Relaxed structures: Fd-3m YPt2(100) on I4/mmm BaO2(001)

1 cell of YPt2(100) on 2 of BaO2(001), with [01-1] along [110]; the film is strained by −0.7% and −0.7% in the plane and +0.9% along its normal. The learned potential PET-MAD placed the film on the substrate, for up to three pairs of terminations. DFT then relaxed up to 6 Å on each side of the interface, with the rest of the substrate held and the rest of the film rigid, and the same atoms of each slab alone.

The interface (12 Ba, 24 O, 14 Pt and 7 Y atoms), relaxed in r2SCAN+rVV10:
57
Lattice="3.7904 3.7904 0 -3.7904 3.7904 0 0 0 46.08" pbc="T T F"
O -0.004 3.781 6.573
O -0.004 7.572 6.573
Ba -1.901 5.672 7.331
Ba 1.89 5.672 7.331
O -0.006 3.783 8.067
O -0.006 7.573 8.067
O 1.892 1.897 9.97
O 1.892 5.687 9.97
Ba -0.003 3.784 10.711
Ba -0.003 7.574 10.711
O -1.895 1.895 11.448
O 1.895 1.895 11.448
O 0 0 13.365
O 0 3.79 13.365
Ba -1.895 1.895 14.11
Ba 1.895 1.895 14.11
O 0 0 14.855
O 0 3.79 14.855
O -1.895 1.895 16.771
O 1.895 1.895 16.771
Ba 0 0 17.516
Ba 0 3.79 17.516
O -1.895 1.895 18.261
O 1.895 1.895 18.261
O 0 0 20.178
O 0 3.79 20.178
Ba -1.893 1.897 20.827
Ba 1.894 1.893 21.056
O 0.007 3.797 21.654
O 3.788 3.788 21.652
O -1.876 1.914 23.61
O -1.901 5.678 23.762
Ba 3.787 3.788 24.192
Ba 0.023 3.815 24.259
O -1.876 1.916 25.061
O -0.175 3.612 27.027
Y -1.642 2.153 27.171
Pt -0.492 7.079 27.975
Pt 1.491 1.496 28.365
Y 0.243 4.044 29.074
Pt -0.705 1.209 30.007
Pt -2.62 3.133 30.053
Y 2.181 2.188 31.06
Pt -0.684 3.099 31.962
Pt 1.234 5.02 31.974
Y 0.272 0.272 32.924
Pt 1.22 3.114 33.886
Pt -0.675 5.009 33.886
Y -1.621 2.169 34.833
Pt 1.23 1.233 35.788
Pt -0.67 6.91 35.769
Y 0.278 4.065 36.815
Pt -0.682 1.22 37.642
Pt -2.562 3.106 37.636
Y 2.175 2.177 38.933
Pt -0.618 3.169 39.462
Pt 1.185 4.974 39.481

The strained slab of Fd-3m YPt2(100) alone (14 Pt and 7 Y atoms), relaxed in r2SCAN+rVV10:
21
Lattice="3.7904 3.7904 0 -3.7904 3.7904 0 0 0 25.6" pbc="T T F"
Y -1.79 2.331 6.743
Pt -2.483 4.997 7.521
Pt -0.707 6.816 7.578
Y 0.248 4.098 8.642
Pt -0.775 1.364 9.26
Pt -2.683 3.259 9.572
Y 2.161 2.208 10.474
Pt -0.657 3.107 11.378
Pt 1.253 5.013 11.361
Y -3.498 4.08 12.334
Pt 1.24 3.133 13.296
Pt -0.655 5.028 13.296
Y -1.601 2.187 14.243
Pt 1.251 1.252 15.197
Pt -0.65 6.928 15.179
Y 0.299 4.083 16.225
Pt -2.541 3.124 17.046
Pt -0.662 1.239 17.051
Y 2.195 2.195 18.343
Pt -0.597 3.188 18.871
Pt 1.205 4.993 18.891

The interface (12 Ba, 24 O, 14 Pt and 7 Y atoms), relaxed in r2SCAN+rVV10:
57
Lattice="3.7904 3.7904 0 -3.7904 3.7904 0 0 0 48" pbc="T T F"
O -0.004 3.781 7.305
O -0.004 7.572 7.305
Ba -1.901 5.672 8.063
Ba 1.89 5.672 8.063
O -0.006 3.783 8.798
O -0.006 7.573 8.798
O 1.892 1.897 10.701
O 1.892 5.687 10.701
Ba -0.003 3.784 11.443
Ba -0.003 7.574 11.443
O -1.895 1.895 12.18
O 1.895 1.895 12.18
O 0 0 14.097
O 0 3.79 14.097
Ba -1.895 1.895 14.842
Ba 1.895 1.895 14.842
O 0 0 15.587
O 0 3.79 15.587
O -1.895 1.895 17.503
O 1.895 1.895 17.503
Ba 0 0 18.248
Ba 0 3.79 18.248
O -1.895 1.895 18.993
O 1.895 1.895 18.993
O 0 0 20.91
O 0 3.79 20.91
Ba -1.883 1.899 21.546
Ba 1.874 1.894 21.795
O 0.013 3.824 22.383
O 0.001 7.552 22.385
O 1.791 1.887 24.386
O -1.862 1.928 24.758
Ba 0.001 3.835 24.951
Ba 3.764 3.78 24.963
O -1.41 1.938 26.163
O -0.239 5.66 26.936
Pt -1.719 5.089 28.14
Y 1.407 5.962 28.117
Pt -0.027 1.239 29.71
Pt 1.602 3.302 29.819
Y -0.976 4.239 30.584
Pt 1.725 5.351 31.507
Pt -0.295 7.165 31.754
Y 0.794 2.337 32.571
Pt -2.031 3.285 33.524
Pt -0.136 5.18 33.524
Y 2.707 4.233 34.487
Pt -0.136 3.285 35.449
Pt -2.031 5.18 35.449
Y 0.775 6.094 36.365
Pt -0.138 1.394 37.364
Pt 1.773 3.299 37.374
Y -1.156 4.165 38.19
Pt 1.755 5.258 39.27
Pt -0.07 7.095 39.287
Y 0.752 2.287 40.189
Pt -0.527 4.808 40.697

The strained slab of Fd-3m YPt2(100) alone (14 Pt and 7 Y atoms), relaxed in r2SCAN+rVV10:
21
Lattice="3.7904 3.7904 0 -3.7904 3.7904 0 0 0 25.6" pbc="T T F"
Pt -1.69 4.843 6.599
Y 0.902 6.035 7.08
Pt -0.156 1.481 7.998
Pt 1.666 3.31 7.995
Y -0.997 4.143 9.073
Pt -0.087 7.02 9.79
Pt 1.826 5.112 9.982
Y 0.855 2.293 10.929
Pt -2.053 3.305 11.834
Pt -0.158 5.2 11.834
Y 2.685 4.253 12.796
Pt -0.158 3.305 13.759
Pt -2.053 5.2 13.759
Y 0.753 6.114 14.675
Pt -0.159 1.414 15.673
Pt 1.751 3.318 15.684
Y -1.177 4.185 16.5
Pt 1.733 5.278 17.579
Pt -0.091 7.114 17.597
Y 0.731 2.306 18.498
Pt -0.548 4.827 19.007
